Relaxed surfaces of SiFe8Co2 (C2/m)

Miller indices refer to the conventional cell with roughly a = 8.5 Å, b = 4.0 Å, c = 7.4 Å, beta = 93.7°. A slab's termination, or an adsorbate's site, needn't be the most stable one. Unless it was free, the lattice is the bulk crystal's, which may come from another functional.

A (010) slab (12 Co, 48 Fe and 6 Si atoms, net moment 147.9 μB), relaxed in r2SCAN:
66
Lattice="7.3737 0 0 0.5589 8.5317 0 0 0 24.1031" pbc="T T F"
Fe 5.501 1.633 7.046
Fe 3.486 3.098 7.038
Fe 4.446 5.434 7.038
Fe 2.431 6.898 7.046
Si 0 0 7.105
Fe 2.677 0.738 7.076
Fe 0.786 2.384 7.055
Fe 7.146 6.147 7.055
Fe 5.255 7.794 7.076
Co 6.298 3.895 7.192
Co 1.635 4.636 7.192
Fe 4.111 1.179 9.026
Fe 3.822 7.352 9.026
Co 1.378 0.378 9.071
Fe 6.857 1.881 9.065
Fe 2.186 2.692 9.054
Fe 4.948 3.501 9.064
Si 0.279 4.266 9.115
Fe 2.984 5.031 9.064
Fe 5.747 5.84 9.054
Fe 1.075 6.651 9.065
Co 6.555 8.154 9.071
Fe 2.695 0.759 11.047
Fe 5.237 7.772 11.047
Si 0 0 11.057
Fe 5.462 1.573 11.051
Fe 0.806 2.38 11.06
Fe 3.539 3.093 11.062
Co 6.28 3.876 11.066
Co 1.653 4.656 11.066
Fe 4.394 5.439 11.062
Fe 7.127 6.151 11.06
Fe 2.47 6.959 11.051
Co 1.373 0.39 13.038
Fe 4.114 1.173 13.041
Fe 6.847 1.885 13.044
Si 0.279 4.266 13.046
Fe 1.085 6.646 13.044
Fe 3.818 7.359 13.041
Co 6.559 8.142 13.038
Fe 2.191 2.693 13.052
Fe 4.958 3.506 13.056
Fe 2.975 5.025 13.056
Fe 5.742 5.839 13.052
Si 0 0 14.988
Fe 2.705 0.765 15.039
Fe 5.467 1.574 15.049
Fe 0.796 2.385 15.038
Co 6.275 3.888 15.032
Co 1.657 4.643 15.032
Fe 7.137 6.147 15.038
Fe 2.465 6.958 15.049
Fe 5.228 7.767 15.039
Fe 3.543 3.086 15.077
Fe 4.39 5.445 15.077
Co 1.355 0.371 16.911
Co 6.578 8.161 16.911
Fe 6.867 1.881 17.049
Fe 4.976 3.528 17.027
Si 0.279 4.266 16.998
Fe 2.957 5.004 17.027
Fe 1.066 6.65 17.049
Fe 4.167 1.168 17.065
Fe 2.152 2.633 17.057
Fe 5.781 5.899 17.057
Fe 3.766 7.363 17.065

A (113) slab (12 Co, 48 Fe and 6 Si atoms, net moment 148.6 μB), relaxed in r2SCAN:
66
Lattice="4.7166 0 0 -0.1025 13.2673 0 0 0 24.225" pbc="T T F"
Fe 2.012 5.408 7.045
Fe 1.228 0.52 7.097
Fe 3.831 1.797 7.064
Fe 1.655 2.989 7.107
Fe 2.523 7.807 7.136
Si 0.306 9.007 7.137
Fe 2.835 10.226 7.052
Fe 3.329 12.636 7.105
Fe 4.222 4.256 7.185
Co 4.627 6.614 7.191
Co 0.712 11.398 7.174
Fe 2.521 1.22 9.123
Fe 0.365 2.4 9.083
Co 2.954 3.599 9.094
Fe 0.864 4.805 9.129
Si 3.375 6.011 9.122
Fe 1.185 7.223 9.078
Co 3.766 8.413 9.123
Fe 1.642 9.626 9.113
Fe 4.175 10.799 9.088
Fe 2.027 12.033 9.077
Fe 4.573 13.26 9.115
Co 1.271 0.598 11.106
Fe 3.879 1.798 11.14
Si 1.676 3.004 11.11
Fe 4.205 4.216 11.074
Co 2.099 5.414 11.109
Fe -0.03 6.615 11.119
Fe 2.526 7.797 11.09
Fe 0.362 9.027 11.1
Fe 2.902 10.257 11.13
Fe 0.74 11.483 11.14
Fe 3.295 12.667 11.111
Si 0.007 0.002 13.115
Fe 2.521 1.208 13.085
Co 0.412 2.408 13.119
Fe 3.003 3.606 13.114
Fe 0.841 4.79 13.085
Fe 3.395 6.016 13.095
Fe 1.219 7.246 13.125
Fe 3.772 8.476 13.135
Fe 1.611 9.658 13.106
Co 4.198 10.859 13.116
Fe 2.093 12.057 13.151
Fe 1.318 0.606 15.142
Fe 3.88 1.786 15.102
Fe 1.724 3.013 15.11
Fe 4.271 4.24 15.148
Fe 2.123 5.474 15.137
Fe 4.656 6.647 15.112
Co 2.532 7.86 15.102
Fe 0.396 9.05 15.147
Si 2.923 10.262 15.103
Fe 0.717 11.468 15.096
Co 3.344 12.674 15.131
Co 1.671 9.659 17.034
Fe 2.076 12.017 17.04
Fe 0.029 0.016 17.117
Fe 0.456 2.486 17.128
Fe 2.969 3.637 17.12
Co 0.869 4.875 17.051
Si 1.275 7.266 17.088
Fe 3.775 8.466 17.089
Fe 2.569 1.209 17.161
Fe 3.463 6.047 17.173
Fe 4.286 10.865 17.18

A (31-2) slab (12 Co, 48 Fe and 6 Si atoms, net moment 148.1 μB), relaxed in r2SCAN:
66
Lattice="7.3492 0 0 0.5855 8.4943 0 0 0 24.255" pbc="T T F"
Fe 5.422 1.553 7.104
Fe 0.807 2.307 7.071
Fe 3.472 3.12 7.096
Fe 6.262 3.853 7.06
Fe 4.413 5.469 7.147
Fe 2.386 6.886 7.082
Fe 7.879 8.486 7.091
Fe 2.722 0.707 7.179
Co 1.585 4.622 7.185
Si 7.066 6.171 7.153
Co 5.2 7.734 7.218
Co 1.338 0.382 9.105
Fe 4.089 1.173 9.126
Fe 6.809 1.9 9.126
Fe 2.171 2.687 9.119
Fe 4.9 3.488 9.083
Fe 7.596 4.268 9.094
Fe 2.995 5.014 9.077
Co 5.724 5.793 9.144
Fe 1.142 6.605 9.148
Si 3.83 7.338 9.134
Fe 6.536 8.074 9.112
Fe 2.693 0.73 11.097
Co 5.457 1.547 11.12
Fe 0.839 2.322 11.133
Fe 6.281 3.853 11.136
Fe 1.653 4.64 11.11
Fe 4.365 5.435 11.095
Fe 7.099 6.167 11.119
Co 2.485 6.949 11.129
Si 0.589 8.493 11.135
Fe 3.566 3.061 11.15
Fe 5.242 7.767 11.159
Si 4.104 1.16 13.12
Fe 6.8 1.886 13.096
Co 2.208 2.704 13.126
Fe 4.944 3.486 13.136
Fe 3.04 5.013 13.145
Fe 5.762 5.8 13.119
Fe 1.127 6.592 13.105
Fe 3.854 7.331 13.122
Co 6.586 8.106 13.135
Fe 1.414 0.428 13.158
Fe 0.328 4.218 13.161
Fe 5.507 1.579 15.143
Si 0.863 2.314 15.121
Fe 3.551 3.048 15.107
Co 6.318 3.859 15.111
Fe 2.522 6.966 15.136
Fe 5.233 7.753 15.129
Fe 0.604 8.479 15.129
Co 2.769 0.776 15.15
Fe 1.698 4.639 15.178
Fe 4.446 5.385 15.161
Fe 7.143 6.164 15.172
Co 6.842 1.918 17.038
Fe 1.385 0.451 17.076
Si 4.977 3.482 17.102
Fe 7.629 4.183 17.108
Co 3.108 5.031 17.07
Fe 4.163 1.167 17.164
Fe 2.307 2.766 17.173
Fe 5.781 5.8 17.195
Fe 1.221 6.533 17.159
Fe 3.886 7.346 17.184
Fe 6.62 8.099 17.151

A (401) slab (12 Co, 48 Fe and 6 Si atoms, net moment 147.8 μB), relaxed in r2SCAN:
66
Lattice="3.9852 0 0 -1.9926 15.6206 0 0 0 24.3234" pbc="T T F"
Fe 1.993 1.276 7.139
Fe 0 2.8 7.133
Fe 1.993 4.221 7.116
Fe 0 5.683 7.055
Fe 0 8.53 7.069
Fe 1.993 9.945 7.098
Fe 1.993 7.095 7.238
Fe 0 11.462 7.159
Co 1.993 12.842 7.208
Si 0 14.19 7.185
Co 1.993 15.546 7.212
Fe 0 1.402 9.115
Fe 1.993 2.802 9.119
Fe 0 4.294 9.108
Co 1.993 5.662 9.126
Co 1.993 8.533 9.125
Fe 0 9.899 9.097
Fe 1.993 11.385 9.126
Si 0 7.095 9.152
Fe 0 12.791 9.195
Fe 1.993 14.206 9.159
Fe 0 15.613 9.231
Fe 1.993 7.097 11.082
Fe 1.993 9.929 11.117
Si 0 0.02 11.182
Co 1.993 1.429 11.174
Fe 0 2.799 11.152
Fe 1.993 4.27 11.153
Fe 0 5.674 11.162
Fe 0 8.512 11.188
Fe 0 11.34 11.15
Fe 1.993 12.826 11.182
Co 0 14.208 11.183
Fe 1.993 0.015 13.135
Co 0 7.098 13.15
Si 1.993 8.507 13.141
Co 0 9.94 13.141
Fe 1.993 11.322 13.142
Fe 0 1.43 13.241
Fe 1.993 2.854 13.161
Fe 0 4.257 13.17
Fe 1.993 5.729 13.172
Fe 0 12.807 13.173
Fe 1.993 14.219 13.206
Fe 0 8.535 15.092
Fe 0 11.357 15.129
Si 1.993 1.432 15.171
Co 0 2.865 15.198
Fe 1.993 4.233 15.215
Fe 0 5.726 15.205
Fe 1.993 7.125 15.209
Fe 1.993 9.942 15.165
Fe 1.993 12.763 15.197
Fe 0 14.249 15.226
Co 1.993 15.615 15.198
Fe 0 1.432 17.086
Co 1.993 8.602 17.111
Si 0 9.957 17.139
Co 1.993 11.306 17.115
Fe 0 4.307 17.207
Fe 1.993 5.727 17.191
Fe 0 7.251 17.184
Fe 0 12.686 17.165
Fe 1.993 14.203 17.225
Fe 1.993 2.844 17.268
Fe 0 15.618 17.255

A (001) slab (4 Co, 16 Fe and 2 Si atoms, net moment 49.5 μB), relaxed in r2SCAN with the first 8 atoms held:
22
Lattice="3.9852 0 0 -1.9926 4.275 0 0 0 28.2137" pbc="T T F"
Fe 0 0.449 11.796
Fe 1.993 2.345 12.423
Co 0 4.268 13.089
Fe 0 1.945 13.786
Si 1.993 3.793 14.428
Fe 1.993 1.366 15.07
Co 0 3.318 15.767
Fe 0 0.966 16.433
Si -1.993 4.275 7.31
Fe 1.993 1.864 7.694
Co 0 3.808 8.403
Fe 0 1.478 9.075
Fe 1.993 3.319 9.712
Fe 1.993 0.945 10.388
Fe 0 2.838 11.102
Fe 1.993 2.857 17.061
Fe 1.993 0.475 17.755
Fe 0 2.359 18.487
Fe 1.993 4.238 19.162
Fe 1.993 1.855 19.853
Co 0 3.724 20.405
Fe 0 1.347 21.092

A (112) slab (10 Co, 40 Fe and 5 Si atoms, net moment 124.6 μB), relaxed in r2SCAN:
55
Lattice="4.7166 0 0 -1.7861 10.4553 0 0 0 26.6343" pbc="T T F"
Fe 0.114 8.583 7.148
Fe 2.419 7.338 7.372
Fe -0.077 6.175 7.559
Co 2.05 4.951 7.842
Fe -0.54 3.777 7.947
Si 1.655 2.585 8.256
Fe 3.882 1.401 8.464
Co 1.283 0.197 8.679
Fe 1.632 9.478 8.828
Fe -0.957 8.343 9.223
Fe 1.2 7.137 9.409
Fe 3.363 5.913 9.609
Fe 0.8 4.702 9.836
Fe 2.986 3.55 10.082
Co 0.397 2.352 10.308
Fe 2.535 1.177 10.475
Si -1.775 10.441 10.761
Fe 0.429 9.276 11.035
Co 2.509 8.083 11.257
Fe -0.076 6.912 11.477
Fe 2.079 5.752 11.729
Fe -0.474 4.548 11.948
Fe 1.706 3.335 12.149
Fe 3.871 2.132 12.366
Fe 1.321 0.979 12.615
Co 1.669 10.264 12.847
Fe -0.943 9.075 13.046
Si 1.247 7.889 13.317
Fe 3.436 6.703 13.588
Co 0.825 5.514 13.787
Fe 2.959 4.344 14.019
Fe 0.409 3.191 14.269
Fe 2.574 1.987 14.485
Fe 0.037 0.774 14.686
Fe 0.414 10.026 14.905
Fe 2.57 8.866 15.157
Co -0.015 7.695 15.377
Fe 2.064 6.502 15.6
Si -0.448 5.337 15.873
Fe 1.745 4.145 16.159
Co 3.883 2.971 16.326
Fe 1.294 1.773 16.553
Fe 3.48 0.621 16.798
Fe -0.869 9.865 17.025
Fe 1.294 8.641 17.225
Fe -1.266 7.435 17.412
Fe 0.862 6.3 17.807
Co 2.996 5.125 17.956
Fe 0.398 3.922 18.171
Si 2.624 2.738 18.379
Fe 0.103 1.546 18.687
Co 2.23 0.372 18.792
Fe 2.571 9.603 19.075
Fe 0.075 8.44 19.262
Fe 2.379 7.195 19.487

A (201) slab (6 Co, 24 Fe and 3 Si atoms, net moment 74.8 μB), relaxed in r2SCAN with the first 13 atoms held:
33
Lattice="3.9852 0 0 -1.9926 8.7617 0 0 0 24.5059" pbc="T T F"
Fe 0 4.584 10.256
Fe 1.993 3.222 10.66
Fe 0 1.845 10.968
Fe 1.993 0.394 11.298
Co 1.993 7.823 11.617
Si 0 6.441 11.945
Co 1.993 5.058 12.274
Fe 0 3.725 12.593
Fe 1.993 2.275 12.923
Fe 0 0.898 13.231
Fe 0 8.298 13.635
Fe 1.993 6.905 13.846
Fe 0 5.543 14.25
Fe 0 0.842 7.163
Fe 0 8.174 7.418
Fe 1.993 6.76 7.743
Co 0 5.432 8.088
Si 1.993 4.11 8.389
Co 0 2.787 8.683
Fe 1.993 1.452 8.9
Fe 1.993 8.72 9.322
Fe 0 7.33 9.636
Fe 1.993 5.979 10.052
Fe 1.993 4.176 14.571
Fe 0 2.726 14.892
Co 1.993 1.371 15.208
Si 1.993 8.702 15.592
Co 0 7.371 15.806
Fe 1.993 6.116 16.198
Fe 0 4.644 16.481
Fe 1.993 3.264 16.831
Fe 0 1.891 17.176
Fe 1.993 0.42 17.313

A (110) slab (12 Co, 48 Fe and 6 Si atoms, net moment 151.2 μB), relaxed in r2SCAN:
66
Lattice="4.7166 0 0 -0.8737 14.7215 0 0 0 24.9722" pbc="T T F"
Si 3.835 14.647 7.3
Fe 0.377 4.649 7.498
Fe -0.107 12.097 7.477
Fe 1.238 1.98 7.75
Fe 0.758 9.326 7.766
Fe 1.364 14.033 8.007
Fe 1.766 6.69 8.098
Fe 2.587 3.985 8.329
Fe 2.109 11.33 8.296
Co 3.423 1.304 8.713
Co 2.934 8.692 8.737
Co 3.872 5.97 9.015
Co 3.404 13.287 9.097
Fe -0.437 10.634 9.345
Fe 0.009 3.261 9.36
Fe 0.859 0.571 9.672
Fe 0.363 7.936 9.67
Fe 1.293 5.279 9.995
Fe 0.863 12.641 9.998
Fe 2.189 2.55 10.356
Fe 1.73 9.915 10.352
Si 2.599 7.272 10.679
Si 2.172 14.637 10.693
Fe 3.44 4.619 10.997
Fe 2.999 11.966 11.024
Fe 4.346 1.886 11.352
Fe 3.895 9.257 11.354
Fe 0.075 6.585 11.684
Fe -0.351 13.946 11.685
Fe 0.885 3.891 11.986
Fe 0.453 11.261 11.983
Co 1.763 1.193 12.325
Co 1.316 8.556 12.315
Co 2.182 5.868 12.647
Co 1.756 13.227 12.657
Fe 3.06 3.17 12.986
Fe 2.619 10.522 12.99
Fe 3.87 0.476 13.288
Fe 3.423 7.837 13.287
Fe 4.315 5.175 13.62
Fe 3.893 12.525 13.618
Fe 0.073 9.817 13.948
Fe 0.505 2.442 13.975
Si 0.899 7.145 14.28
Si 0.473 14.51 14.293
Fe 1.757 4.511 14.616
Fe 1.342 11.867 14.62
Fe 2.652 1.782 14.977
Fe 2.209 9.142 14.974
Fe 3.087 6.49 15.3
Fe 2.709 13.846 15.303
Fe 3.936 3.8 15.613
Fe 3.509 11.148 15.627
Co -0.333 8.496 15.875
Co 0.073 1.091 15.957
Co 0.138 13.091 16.236
Co 0.522 5.757 16.259
Fe 1.358 3.076 16.643
Fe 0.963 10.453 16.676
Fe 2.179 0.371 16.875
Fe 1.708 7.75 16.965
Fe 2.707 5.081 17.222
Fe 2.313 12.456 17.206
Fe 3.568 2.412 17.474
Fe 3.178 9.686 17.495
Si 3.953 7.135 17.672

A (111) slab (16 Co, 64 Fe and 8 Si atoms, net moment 200 μB), relaxed in r2SCAN:
88
Lattice="4.7166 0 0 -2.223 16.577 0 0 0 26.9663" pbc="T T F"
Si 2.428 16.547 7.29
Fe 1.571 3.704 7.408
Fe 2.695 12.022 7.395
Fe 3.384 7.272 7.732
Fe -0.02 15.636 7.667
Fe 3.812 2.506 7.924
Fe 0.304 10.887 7.97
Co 0.812 6.141 8.283
Co 2.062 14.454 8.275
Fe 1.289 1.543 8.479
Fe 2.51 9.798 8.475
Fe 2.973 5.116 8.74
Fe -0.484 13.414 8.703
Co -0.05 8.748 9.07
Co 3.394 0.452 9.161
Fe 0.397 4.107 9.415
Fe 1.64 12.407 9.442
Fe 2.059 7.65 9.633
Fe -1.362 15.951 9.655
Fe 2.576 3.027 9.969
Fe -0.902 11.331 9.97
Si -0.442 6.626 10.286
Si 0.818 14.897 10.299
Fe 1.265 10.218 10.547
Fe 0.023 1.938 10.565
Fe 1.766 5.576 10.889
Fe -1.689 13.868 10.886
Fe 3.423 9.151 11.118
Fe 2.171 0.869 11.161
Co 3.858 4.516 11.444
Co 0.391 12.795 11.46
Fe 0.865 8.131 11.738
Fe 2.125 16.414 11.735
Fe 1.279 3.464 12.013
Fe 2.53 11.749 12.018
Co 3.002 7.082 12.309
Co -0.456 15.363 12.321
Fe 3.437 2.447 12.62
Fe -0.028 10.724 12.614
Fe 0.394 6.01 12.867
Fe 1.653 14.293 12.866
Fe 0.88 1.364 13.201
Fe 2.135 9.649 13.195
Si 2.594 4.968 13.474
Si -0.872 13.245 13.492
Fe 3.065 0.273 13.766
Fe -0.413 8.565 13.771
Fe 0.069 3.92 14.1
Fe 1.329 12.204 14.1
Fe -1.715 15.767 14.346
Fe 1.75 7.49 14.352
Co 2.178 2.851 14.645
Co -1.28 11.132 14.658
Fe -0.808 6.465 14.949
Fe 0.444 14.75 14.953
Fe 4.314 1.8 15.231
Fe 0.857 10.083 15.228
Co 1.331 5.419 15.507
Co 2.58 13.698 15.522
Fe 1.774 0.767 15.805
Fe 3.016 9.063 15.848
Fe 3.411 4.345 16.08
Fe -0.044 12.638 16.077
Fe 0.457 7.996 16.419
Fe 1.7 16.276 16.401
Si 0.904 3.317 16.668
Si 2.164 11.588 16.681
Fe 2.624 6.882 16.996
Fe -0.854 15.187 16.997
Fe 3.085 2.262 17.311
Fe -0.337 10.564 17.333
Fe 0.083 5.806 17.524
Fe 1.325 14.107 17.552
Co 0.551 1.185 17.805
Co 1.772 9.466 17.896
Fe -1.251 13.098 18.227
Fe 2.207 4.799 18.263
Fe 2.656 0.094 18.487
Fe -0.788 8.416 18.491
Co -0.34 3.76 18.691
Co 0.91 12.073 18.683
Fe 1.419 7.327 18.996
Fe -2.09 15.708 19.043
Fe 3.055 10.942 19.235
Fe 1.742 2.578 19.3
Fe 3.744 6.192 19.571
Fe 0.152 14.51 19.559
Si 4.011 1.667 19.676

A (11-2) slab (8 Co, 32 Fe and 4 Si atoms, net moment 100.9 μB), relaxed in r2SCAN with the first 16 atoms held:
44
Lattice="4.7166 0 0 0.9124 10.17 0 0 0 24.3501" pbc="T T F"
Fe 3.06 6.428 10.413
Fe 1.756 8.537 10.599
Co 4.305 0.416 10.875
Si 3.033 2.494 11.112
Co 1.761 4.571 11.349
Fe 5.222 6.62 11.624
Fe 3.918 8.729 11.81
Fe 1.721 0.62 12.053
Fe 0.516 2.737 12.297
Fe 3.866 4.744 12.54
Fe 2.662 6.86 12.783
Fe 1.376 8.922 13.027
Fe 3.876 0.861 13.213
Co 2.621 2.91 13.488
Si 1.349 4.987 13.725
Co 4.794 7.064 13.962
Fe 4.85 7.937 7.205
Fe 3.419 9.958 7.403
Fe 1.319 1.979 7.638
Fe 4.671 4.028 7.846
Fe 3.272 6.083 8.009
Co 2.205 8.15 8.314
Si 0.026 0.005 8.488
Co 3.487 2.063 8.704
Fe 2.207 4.091 8.972
Fe 0.874 6.203 9.064
Fe 4.343 8.294 9.439
Fe 2.207 0.242 9.683
Fe 0.853 2.255 9.926
Fe 4.347 4.367 10.157
Fe 3.544 9.118 14.224
Fe 1.33 1.055 14.44
Fe 4.745 3.112 14.675
Fe 3.503 5.232 14.884
Fe 2.161 7.28 15.267
Fe 0.979 9.404 15.494
Fe 3.478 1.282 15.721
Fe 2.17 3.381 15.871
Co 0.867 5.382 16.06
Si 4.482 7.463 16.256
Co 3.2 9.477 16.454
Fe 1.025 1.365 16.794
Fe 4.371 3.523 16.991
Fe 3.03 5.641 17.109

A (100) slab (6 Co, 24 Fe and 3 Si atoms, net moment 74.1 μB), relaxed in r2SCAN with the first 11 atoms held:
33
Lattice="3.9852 0 0 0 7.3737 0 0 0 26.5198" pbc="T T F"
Fe 1.993 4.966 11.336
Co 0 6.286 11.706
Si 1.993 0.279 12.092
Co 0 1.647 12.479
Fe 1.993 2.966 12.849
Fe 0 4.394 13.267
Fe 1.993 5.747 13.668
Fe 0 7.133 13.978
Fe 1.993 1.079 14.472
Fe 0 2.465 14.782
Fe 1.993 3.818 15.184
Fe 0 4.8 7.181
Co 1.993 6.135 7.561
Si 0 0.056 7.892
Co 1.993 1.353 8.26
Fe 0 2.651 8.559
Fe 1.993 4.113 8.849
Fe 0 5.465 9.411
Fe 1.993 6.858 9.757
Fe 0 0.82 10.227
Fe 1.993 2.204 10.481
Fe 0 3.545 10.901
Fe 0 5.237 15.602
Co 1.993 6.558 15.968
Si 0 0.559 16.318
Co 1.993 1.917 16.747
Fe 0 3.248 17.132
Fe 1.993 4.706 17.617
Fe 0 6.089 17.882
Fe 1.993 0.028 18.229
Fe 0 1.36 18.724
Fe 1.993 2.695 19.066
Fe 0 4.173 19.316
